Relaxed surfaces of NMg2F23Li6Ba8 (Immm)

Miller indices refer to the conventional cell with roughly a = 8.0 Å, b = 16.0 Å, c = 8.2 Å. A slab's termination, or an adsorbate's site, needn't be the most stable one. Unless it was free, the lattice is the bulk crystal's, which may come from another functional.

A (110) slab (16 Ba, 46 F, 12 Li, 4 Mg and 2 N atoms), relaxed in r2SCAN with the first 36 atoms held:
80
Lattice="8.2021 0 0 -4.101 8.9204 0 0 0 30.0794" pbc="T T F"
N 0 0 12.36
Mg 1.995 0 12.36
F 4.101 0 12.36
Mg 6.207 0 12.36
F -2.051 4.46 12.36
F 2.051 4.46 12.36
F 2.243 1.786 13.254
F 5.959 1.786 13.254
Ba 0 6.126 13.267
Ba 4.101 6.311 13.252
F 0 3.497 14.11
F -1.871 8.026 14.148
F 1.871 8.026 14.148
Li 2.128 3.581 14.153
F 4.101 3.584 14.154
Li 6.075 3.581 14.153
Ba 0 0.851 14.983
F -2.02 5.354 15.04
F 2.02 5.354 15.04
Ba 4.101 0.95 15.14
F 2.051 2.674 15.93
F 6.152 2.674 15.93
Li -1.964 7.134 15.93
F 0 7.134 15.93
Li 1.964 7.134 15.93
F 4.101 7.134 15.93
Ba 0 4.398 16.72
F -2.02 8.914 16.821
F 2.02 8.914 16.821
Ba 4.101 4.496 16.877
F 0 1.763 17.707
Li 1.974 1.766 17.708
Li 6.229 1.766 17.708
F -1.871 6.242 17.712
F 1.871 6.242 17.712
F 4.101 1.851 17.75
F 6.115 0.005 8.18
F 3.623 2.021 8.166
Ba 4.051 4.516 8.198
F -2.272 6.445 8.722
F 2.229 6.176 8.83
Li 6.375 1.665 8.881
F 0.116 1.655 9.009
Li 1.985 1.929 8.996
Ba 0.098 7.812 9.426
F 5.943 3.46 9.576
F 2.178 3.544 9.835
Ba 4.033 8.054 9.787
F 2.361 0.767 10.456
Li 1.903 5.297 10.549
Li -1.965 5.385 10.526
F 5.895 0.952 10.621
F -0.029 5.36 10.594
F 4.162 5.382 10.661
F 1.856 7.147 11.433
Ba -0.034 2.688 11.455
Ba 4.109 2.768 11.532
F -1.864 7.118 11.492
F 1.92 3.595 18.531
F 6.292 3.543 18.628
Ba 4.087 8.008 18.554
Ba 0.024 8.075 18.61
F 6.181 0.809 19.421
F 0.013 5.272 19.431
F 1.994 1.016 19.529
Mg -2.051 5.359 19.514
N 4.098 5.421 19.518
Mg 2.056 5.311 19.551
Ba 4.191 2.716 20.334
F -1.898 7.165 20.29
Ba -0.106 2.585 20.528
F 1.933 7.153 20.488
Li -1.949 8.822 20.998
Li 5.824 0.092 21.199
F 3.953 0.186 21.161
F 2.04 4.154 21.269
F -2.001 4.466 21.281
F -3.812 8.794 21.339
Ba 4.138 6.195 21.808
F 6.153 1.74 21.911

A (001) slab (24 Ba, 69 F, 18 Li, 6 Mg and 3 N atoms), relaxed in r2SCAN:
120
Lattice="7.9837 0 0 0 15.9547 0 0 0 28.1031" pbc="T T F"
F 6.897 1.393 7.37
F 1.087 14.561 7.37
Li 3.979 3.618 7.517
Li 4.005 12.336 7.517
Mg 0 0 7.896
Li 0 7.977 7.943
F 3.697 2.096 8.223
F 0.03 5.964 8.172
F 1.909 7.998 8.169
F 6.075 7.957 8.169
F 7.954 9.991 8.172
F 4.286 13.858 8.223
F 4.055 4.672 8.903
F 3.929 11.282 8.903
Ba 5.979 1.918 9.842
Ba 1.937 6.09 9.8
Ba 6.112 6.057 9.83
Ba 1.872 9.897 9.83
Ba 6.047 9.865 9.8
Ba 2.005 14.037 9.842
N 0 0 9.852
F 0.007 3.722 10.003
F 7.976 12.232 10.003
Ba 2.003 1.975 10.144
F 0 7.977 10.099
F 3.992 7.977 10.097
Ba 5.981 13.979 10.144
F 3.992 0 10.182
F 4.009 5.923 11.827
F 3.975 10.032 11.827
Mg 0 0 11.915
F 5.927 3.914 11.922
F 1.973 7.963 11.904
F 6.01 7.992 11.904
F 2.057 12.041 11.922
F 3.973 2.045 12.043
F 2.059 3.963 11.971
Li 7.964 4.025 11.974
F 7.973 5.952 11.998
Li 0 7.977 11.977
F 0.011 10.003 11.998
Li 0.019 11.929 11.974
F 5.925 11.991 11.971
F 4.011 13.91 12.043
Li 3.992 0 12.09
Li 4.006 4.057 12.149
Mg 3.992 7.977 12.062
Li 3.978 11.898 12.149
F 6.007 0.007 12.151
F 0.022 1.954 12.183
F 7.961 14 12.183
F 1.977 15.948 12.151
Ba 5.955 2.104 14.002
Ba 2.008 6.072 14.044
Ba 5.976 9.882 14.044
Ba 2.029 13.85 14.002
F 0 0 14.052
F 3.992 0 14.052
Ba 2.029 2.104 14.101
F 0 3.945 14.052
F 3.992 4.063 14.052
Ba 5.976 6.072 14.059
F 0 7.977 14.052
N 3.992 7.977 14.052
Ba 2.008 9.882 14.059
F 3.992 11.892 14.052
F 0 12.009 14.052
Ba 5.955 13.85 14.101
F 7.961 1.954 15.92
F 0.022 14 15.92
F 1.977 0.007 15.952
Li 3.992 0 16.013
Li 3.978 4.057 15.954
Mg 3.992 7.977 16.041
Li 4.006 11.898 15.954
F 6.007 15.948 15.952
F 4.011 2.045 16.061
Li 0.019 4.025 16.129
F 5.925 3.963 16.132
F 0.011 5.952 16.105
Li 0 7.977 16.127
F 7.973 10.003 16.105
Li 7.964 11.929 16.129
F 2.059 11.991 16.132
F 3.973 13.91 16.061
Mg 0 0 16.188
F 2.057 3.914 16.181
F 1.973 7.992 16.199
F 6.01 7.963 16.199
F 5.927 12.041 16.181
F 3.975 5.923 16.276
F 4.009 10.032 16.276
F 3.992 0 17.921
Ba 5.981 1.975 17.959
F 0 7.977 18.004
F 3.992 7.977 18.006
Ba 2.003 13.979 17.959
F 7.976 3.722 18.1
F 0.007 12.232 18.1
N 0 0 18.251
Ba 2.005 1.918 18.261
Ba 1.872 6.057 18.274
Ba 6.047 6.09 18.303
Ba 1.937 9.865 18.303
Ba 6.112 9.897 18.274
Ba 5.979 14.037 18.261
F 3.929 4.672 19.2
F 4.055 11.282 19.2
F 4.286 2.096 19.881
F 7.954 5.964 19.931
F 1.909 7.957 19.934
F 6.075 7.998 19.934
F 0.03 9.991 19.931
F 3.697 13.858 19.881
Mg 0 0 20.207
Li 0 7.977 20.16
Li 4.005 3.618 20.586
Li 3.979 12.336 20.586
F 1.087 1.393 20.733
F 6.897 14.561 20.733

A (101) slab (16 Ba, 46 F, 12 Li, 4 Mg and 2 N atoms), relaxed in r2SCAN with the first 32 atoms held:
80
Lattice="9.8179 0 0 -3.1457 9.3003 0 0 0 27.2419" pbc="T T F"
Li 2.335 3.255 12.131
Ba 5.642 4.273 12.144
Ba 2.24 6.714 12.144
Li 5.495 0.845 12.244
Ba 8.864 1.991 12.168
F 3.929 2.063 12.169
F 0.695 4.383 12.169
Li -0.96 5.476 12.244
Mg 5.659 7.888 12.152
Ba -0.955 9.035 12.168
F 7.178 6.579 12.325
F 3.933 8.908 12.325
F 3.185 4.439 13.493
F 1.443 2.011 13.621
F 6.352 2.011 13.621
F 8.036 4.325 13.621
F -0.13 6.662 13.621
F 4.779 6.662 13.621
F 1.523 8.998 13.621
F 6.373 8.884 13.748
F 5.626 4.415 14.917
F 2.38 6.744 14.917
Li 7.209 3.178 14.997
Li 0.701 7.847 14.997
Li 0.551 0.767 15.111
Ba 3.84 2.032 15.074
F 8.775 1.96 15.073
Ba 0.695 4.288 15.074
Mg 3.899 5.435 15.09
Ba 7.318 6.609 15.098
F -0.955 8.94 15.073
Ba 3.916 9.05 15.098
F 2.933 4.089 8.116
F 6.32 1.716 8.213
F -0.399 6.537 8.213
F 4.942 6.889 8.169
F 2.342 0.174 8.887
F -0.585 2.274 8.887
Li 3.946 5.501 9.006
Ba 4.091 2.201 9.326
Li 7.185 2.987 9.31
Ba 0.775 4.581 9.326
Li 0.528 7.764 9.31
Mg 0.659 0.918 9.447
F 5.708 4.315 9.43
Ba 7.145 6.627 9.378
F 2.258 6.79 9.43
Ba 3.989 8.892 9.378
F 1.56 2.174 10.625
F 8.134 4.301 10.66
N 6.455 8.997 10.663
F 1.468 9.083 10.66
F 3.156 4.399 10.791
F 6.528 1.991 10.866
F -0.206 6.821 10.866
F 4.731 6.594 10.976
F 8.004 4.294 16.366
F 4.803 6.694 16.407
F 6.396 8.915 16.423
F 1.503 8.958 16.366
F 1.351 1.883 16.476
F 6.299 2.026 16.522
F -0.099 6.616 16.522
N 3.11 4.335 16.59
Ba 5.55 4.217 17.715
Ba 2.216 6.608 17.715
Mg 2.196 3.061 17.818
F 7.176 6.491 17.829
Li 5.66 7.889 17.808
F 3.849 8.878 17.829
Li 5.207 0.457 17.967
Ba 8.778 1.809 18.049
F 3.865 1.863 17.969
F 0.527 4.258 17.969
Li -1.235 5.079 17.967
Ba -1.099 8.895 18.049
F 1.383 1.928 19.121
F 7.671 3.819 19.091
F 1.16 8.49 19.091
F 6.394 8.912 19.12

A (141) slab (32 Ba, 92 F, 24 Li, 8 Mg and 4 N atoms), relaxed in r2SCAN with the first 48 atoms held:
160
Lattice="11.4461 0 0 5.4142 13.9483 0 0 0 28.9036" pbc="T T F"
F 2.731 4.663 12.738
F 11.292 11.492 12.743
N 5.723 4.562 12.808
F 11.446 4.562 12.808
F 8.43 11.537 12.808
F 14.153 11.537 12.808
F 8.715 4.462 12.878
F 5.569 11.582 12.872
F 9.993 0.011 13.547
Li 1.408 3.438 13.592
Mg 7.153 3.421 13.604
Ba 7.093 6.824 13.59
F 9.999 6.856 13.635
F 4.116 6.988 13.551
Li 7.093 10.31 13.643
F 9.844 13.835 13.642
Ba 12.638 13.755 13.571
Ba 12.793 6.895 13.734
Li 12.816 10.329 13.67
Ba 6.939 13.866 13.687
F 2.939 2.216 14.444
F 8.662 2.216 14.444
F 11.397 2.321 14.371
F 5.646 9.19 14.444
F 8.507 9.179 14.428
F 11.369 9.19 14.444
F 5.927 2.111 14.517
F 14.23 9.201 14.46
Ba 4.353 4.514 15.201
F 12.893 4.545 15.246
Li 4.198 8.07 15.244
Li 9.922 8.052 15.218
Ba 9.945 11.485 15.154
Li 4.47 0.993 15.296
Mg 10.171 1.011 15.284
F 7.33 4.421 15.341
Ba 10.099 4.625 15.317
F 7.176 11.392 15.336
F 12.739 11.524 15.253
Ba 15.644 11.556 15.298
F 5.723 6.799 16.015
F 14.022 13.919 16.01
F 2.862 6.844 16.08
F 8.585 6.844 16.08
F 11.446 6.889 16.144
N 5.569 13.818 16.08
F 11.292 13.818 16.08
F 8.561 13.717 16.15
F 9.579 11.779 7.609
F 5.26 4.696 8.013
F 11.024 4.72 8.132
F 14.616 11.655 8.076
Ba 4.452 6.964 8.666
Ba 4.376 0.059 8.849
F 13.265 6.667 8.845
Ba 9.919 6.961 8.824
Mg 9.868 10.367 8.805
F 6.697 13.578 8.828
F 12.41 13.687 8.837
Ba 15.441 13.887 8.848
Li 10.087 3.41 8.95
F 7.168 6.824 8.859
Li 4.402 3.452 8.965
Li 4.068 10.404 8.985
F 8.684 2.233 9.438
F 2.958 2.31 9.407
F 5.521 9.335 9.418
F 8.256 9.511 9.395
N 11.189 9.147 9.532
F 11.397 2.216 9.576
F 5.681 2.326 9.711
F 14.332 9.185 9.681
Ba 12.752 4.464 10.216
Mg 12.771 8.066 10.184
Li 7.031 8.218 10.187
Ba 12.734 11.423 10.189
Li 1.454 1.054 10.25
Li 7.188 1.061 10.255
F 3.997 4.741 10.283
F 9.76 11.706 10.276
F 9.838 4.532 10.445
Ba 7.072 4.561 10.384
F 15.7 11.57 10.448
Ba 6.947 11.594 10.494
F 11.522 6.733 11.144
F 5.515 7.021 11.079
F 14.104 13.84 11.105
F 8.348 13.889 11.111
F 8.586 6.94 11.217
F 11.173 13.929 11.241
F 2.818 6.969 11.259
F 5.467 13.909 11.253
Ba 10.095 2.236 11.943
F 7.003 9.242 11.941
F 1.485 2.268 11.969
Mg 4.271 5.709 12.021
Li 10.014 5.689 12.03
F 12.844 9.108 12.025
Ba 9.964 9.188 11.953
Li 9.821 12.749 11.989
Li 15.52 12.728 12.009
F 7.37 2.139 12.059
Ba 4.321 2.279 12.068
Ba 4.215 9.29 12.083
Ba 1.546 2.124 16.81
F 9.986 2.305 16.822
Li 12.957 5.539 16.784
Li 12.712 12.713 16.827
F 4.387 2.194 16.892
Li 7.207 5.668 16.901
Ba 7.069 9.052 16.857
Ba 12.789 9.244 16.857
F 9.901 9.277 16.854
Mg 7.012 12.646 16.862
Ba 7.243 2.244 16.976
F 4.216 9.147 16.953
F 5.791 4.499 17.691
F 11.603 4.523 17.683
F 8.485 11.405 17.651
F 14.158 11.487 17.65
F 11.251 11.603 17.711
F 2.851 4.582 17.779
F 5.747 11.367 17.76
F 8.627 4.518 17.86
F 7.124 6.819 18.405
F 12.868 13.836 18.431
Ba 15.644 13.83 18.417
Li 4.422 3.304 18.58
Ba 4.408 6.79 18.637
F 7.227 13.548 18.614
Li 10.073 3.384 18.746
Ba 9.976 6.853 18.723
Li 4.332 10.23 18.675
Mg 9.988 10.245 18.674
Ba 9.993 13.876 18.655
F 11.678 1.967 19.214
F 2.941 1.959 19.332
F 5.924 2.181 19.276
F 5.819 9.143 19.322
F 8.448 9.165 19.265
N 11.609 9.161 19.26
F 8.664 2.165 19.439
F 14.545 9.082 19.636
Li 7.249 1.061 19.935
Li 1.556 0.833 19.952
Ba 12.855 11.537 19.989
F 9.643 11.655 20.022
F 15.623 11.719 20.022
Ba 1.609 4.069 20.093
F 4.306 4.438 20.066
F 10.551 4.616 20.122
Li 7.131 7.798 20.079
Ba 7.065 4.611 20.176
F 13.532 6.516 20.196
Mg 12.964 8.261 20.208
Ba 6.947 11.366 20.221
F 8.48 6.643 20.733
F 5.773 6.712 20.757
F 11.774 13.689 20.784
F 6.638 13.614 21.214

A (141) slab (32 Ba, 92 F, 24 Li, 8 Mg and 4 N atoms), relaxed in r2SCAN with the first 48 atoms held:
160
Lattice="11.4461 0 0 5.4142 13.9483 0 0 0 28.9194" pbc="T T F"
F 11.446 2.236 12.759
F 2.862 2.281 12.824
F 8.585 2.281 12.824
F 5.569 9.255 12.824
N 11.292 9.255 12.824
F 8.299 9.356 12.753
F 5.723 2.326 12.888
F 14.284 9.155 12.894
Ba 12.793 4.5 13.587
F 4.116 4.704 13.563
Li 6.976 8.131 13.607
Mg 12.721 8.114 13.619
Ba 12.662 11.517 13.606
F 9.684 11.681 13.567
Li 1.525 1.073 13.686
Li 7.248 1.055 13.659
Ba 7.093 4.611 13.703
F 9.999 4.58 13.657
F 15.567 11.549 13.65
Ba 6.915 11.588 13.75
F 5.52 7.013 14.387
F 14.076 13.872 14.444
F 11.495 6.804 14.533
F 2.784 6.909 14.46
F 8.507 6.909 14.46
F 5.491 13.883 14.46
F 8.353 13.894 14.475
F 11.214 13.883 14.46
Ba 10.099 2.23 15.17
Ba 9.921 9.207 15.216
Li 15.49 12.745 15.234
F 1.447 2.269 15.269
Ba 4.353 2.301 15.313
Mg 4.294 5.704 15.3
Li 10.038 5.686 15.312
F 7.016 9.238 15.262
Ba 4.222 9.318 15.332
Li 9.767 12.763 15.26
F 7.33 2.137 15.352
F 12.899 9.114 15.357
F 2.731 4.663 16.025
F 11.292 11.492 16.031
N 5.723 4.562 16.096
F 11.446 4.562 16.096
F 8.43 11.537 16.096
F 14.153 11.537 16.096
F 8.715 4.462 16.166
F 5.569 11.582 16.16
F 9.737 2.523 7.623
F 10.825 9.391 8.024
F 3.322 2.4 8.094
F 5.144 9.414 8.148
Ba 10.02 11.656 8.679
Mg 10.023 1.112 8.82
F 6.851 4.323 8.842
Ba 15.485 11.654 8.841
F 12.563 4.432 8.852
Ba 4.148 4.633 8.865
Ba 9.945 4.752 8.862
F 7.385 11.36 8.861
F 12.735 11.516 8.874
Li 4.221 1.149 9.001
Li 4.207 8.103 8.966
Li 9.97 8.145 8.981
F 5.675 0.081 9.434
F 8.411 0.255 9.412
F 8.526 7.004 9.423
F 2.804 6.927 9.454
F 5.518 6.91 9.591
N 16.756 13.839 9.551
F 11.248 7.019 9.726
F 8.453 13.88 9.699
Ba 1.443 2.169 10.205
Ba 6.873 9.157 10.23
Mg 6.893 12.759 10.201
Li 12.596 12.909 10.202
F 9.914 2.451 10.291
Li 7.022 5.747 10.265
Li 12.756 5.753 10.271
F 9.566 9.434 10.299
Ba 12.639 9.252 10.399
F 4.408 2.314 10.464
Ba 7.101 2.34 10.51
F 3.96 9.226 10.462
F 2.811 4.584 11.121
F 8.504 4.634 11.124
F 11.083 11.714 11.095
F 5.645 11.426 11.161
F 14.154 11.632 11.232
F 5.62 4.654 11.266
F 11.327 4.674 11.256
F 8.386 11.661 11.276
Li 4.228 3.473 12.026
Li 9.974 3.493 12.004
Ba 4.22 6.928 11.962
F 7.054 6.962 11.982
Li 4.138 10.381 12.047
Mg 9.839 10.403 12.036
F 6.967 13.801 12.044
F 12.572 13.935 11.956
Ba 15.529 13.881 11.967
Ba 4.372 0.036 12.097
F 12.937 6.832 12.075
Ba 9.886 6.972 12.083
Li 1.412 3.391 16.818
Ba 7.097 6.803 16.841
F 4.085 7.015 16.816
Li 7.075 10.242 16.796
Ba 6.94 13.893 16.82
F 10.008 0.021 16.875
Mg 7.152 3.4 16.864
F 9.995 6.897 16.91
Li 12.781 10.366 16.911
Ba 12.645 13.759 16.898
Ba 12.795 6.943 16.975
F 9.802 13.839 16.976
F 11.467 2.247 17.615
F 2.843 2.255 17.638
F 11.388 9.171 17.724
F 5.701 9.28 17.695
F 5.935 2.106 17.789
F 8.687 2.235 17.793
F 8.412 9.346 17.827
F 14.186 9.22 17.853
F 12.709 11.531 18.428
F 7.299 4.393 18.532
Ba 4.425 4.583 18.548
Li 9.98 7.971 18.635
Li 4.552 0.911 18.707
Mg 10.228 0.958 18.683
Ba 10.008 4.585 18.67
Li 4.258 8.097 18.721
Ba 10.002 11.454 18.683
Ba 15.535 11.539 18.698
F 12.888 4.466 18.877
F 5.766 6.801 19.142
N 5.79 13.706 19.205
F 8.65 0.004 19.345
F 8.497 6.737 19.265
F 11.492 6.808 19.399
F 2.822 6.909 19.416
F 11.439 13.851 19.355
F 8.672 13.681 19.622
Ba 1.623 2.044 19.936
Li 12.929 5.923 19.896
F 4.272 2.281 20.017
F 10.439 2.364 20.044
Li 7.256 5.391 20.119
Ba 7.16 8.757 20.108
F 9.945 9.128 20.091
F 4.644 9.341 20.138
Li 12.726 12.563 20.122
Ba 12.683 9.373 20.188
Mg 7.112 12.809 20.205
Ba 7.066 2.274 20.276
F 7.79 11.146 20.506
F 8.592 4.31 20.814
F 5.825 4.448 20.762
F 11.382 11.436 20.794
F 14.075 11.395 20.758

A (110) slab (24 Ba, 69 F, 18 Li, 6 Mg and 3 N atoms), relaxed in r2SCAN with the first 56 atoms held:
120
Lattice="8.2021 0 0 -4.101 8.9204 0 0 0 37.219" pbc="T T F"
F 0 3.497 14.11
F -1.871 8.026 14.148
F 1.871 8.026 14.148
Li 2.128 3.581 14.153
F 4.101 3.584 14.154
Li 6.075 3.581 14.153
Ba 0 0.851 14.983
F -2.02 5.354 15.04
F 2.02 5.354 15.04
Ba 4.101 0.95 15.14
F 2.051 2.674 15.93
F 6.152 2.674 15.93
Li -1.964 7.134 15.93
F 0 7.134 15.93
Li 1.964 7.134 15.93
F 4.101 7.134 15.93
Ba 0 4.398 16.72
F -2.02 8.914 16.821
F 2.02 8.914 16.821
Ba 4.101 4.496 16.877
F 0 1.763 17.707
Li 1.974 1.766 17.708
Li 6.229 1.766 17.708
F -1.871 6.242 17.712
F 1.871 6.242 17.712
F 4.101 1.851 17.75
F 1.858 3.562 18.606
F 6.344 3.562 18.606
Ba 4.101 7.957 18.609
Ba 0 8.142 18.594
F 2.051 0.888 19.5
F 6.152 0.888 19.5
Mg -2.106 5.348 19.5
F 0 5.348 19.5
Mg 2.106 5.348 19.5
N 4.101 5.348 19.5
Ba 0 2.553 20.406
Ba 4.101 2.738 20.391
F -1.858 7.134 20.394
F 1.858 7.134 20.394
F 4.101 8.844 21.25
Li 2.128 0.009 21.292
F 4.101 0.012 21.294
Li 6.075 0.009 21.292
F -1.871 4.453 21.288
F 1.871 4.453 21.288
Ba 4.101 6.199 22.123
F 2.02 1.782 22.179
F 6.182 1.782 22.179
Ba 0 6.298 22.28
F 0 3.561 23.07
Li 1.964 3.561 23.07
F 4.101 3.561 23.07
Li 6.238 3.561 23.07
F -2.051 8.022 23.07
F 2.051 8.022 23.07
F 3.534 2.059 8.045
F 6.104 0.015 8.186
Ba 4.031 4.508 8.177
F -2.272 6.426 8.713
F 2.212 6.16 8.823
Li 6.384 1.668 8.896
F 0.111 1.653 9.027
Li 1.976 1.927 8.982
Ba 0.092 7.77 9.383
F 5.914 3.451 9.554
Ba 4.021 8.043 9.77
F 2.192 3.523 9.872
F 2.414 0.733 10.417
Li -1.963 5.356 10.5
F 5.856 0.965 10.633
F -0.028 5.336 10.577
Li 1.904 5.292 10.562
F 4.155 5.382 10.664
F 1.822 7.163 11.416
Ba -0.019 2.679 11.472
Ba 4.115 2.775 11.549
F -1.841 7.096 11.479
F 6.165 4.409 12.342
N -4.099 8.914 12.301
Mg -2.085 8.897 12.3
F 4.097 0.008 12.438
Mg 6.192 0.009 12.357
F 2.043 4.509 12.402
F 2.212 1.789 13.203
Ba 4.111 6.315 13.25
F 5.991 1.773 13.309
Ba -0.004 6.146 13.26
Ba 0.005 0.815 23.874
F 2.036 5.348 23.911
Ba 4.085 0.937 24.018
F -2.025 5.335 24.005
F 6.312 2.619 24.824
Li 2.128 7.103 24.822
F 1.896 2.72 24.895
Li -2.135 7.164 24.879
F 0.015 7.177 24.895
F 4.091 7.155 24.86
F 1.938 0.049 25.66
Ba 4.089 4.44 25.697
Ba 0.024 4.506 25.744
F 2.179 8.884 25.783
F 0.013 1.704 26.564
F 2.085 6.135 26.55
Mg 2.057 1.753 26.714
Mg 6.148 1.786 26.65
N 4.098 1.857 26.677
F -2.115 6.405 26.688
F 6.304 3.61 27.395
Ba 0.091 8.069 27.475
F 1.927 3.577 27.666
Ba 3.987 7.938 27.675
Li -1.95 5.261 28.131
Li 1.718 5.432 28.338
F -0.151 5.535 28.294
F 2.032 0.576 28.409
F 6.212 0.909 28.428
F 4.396 5.223 28.483
Ba 4.149 2.63 28.96
F 2.042 7.087 29.046
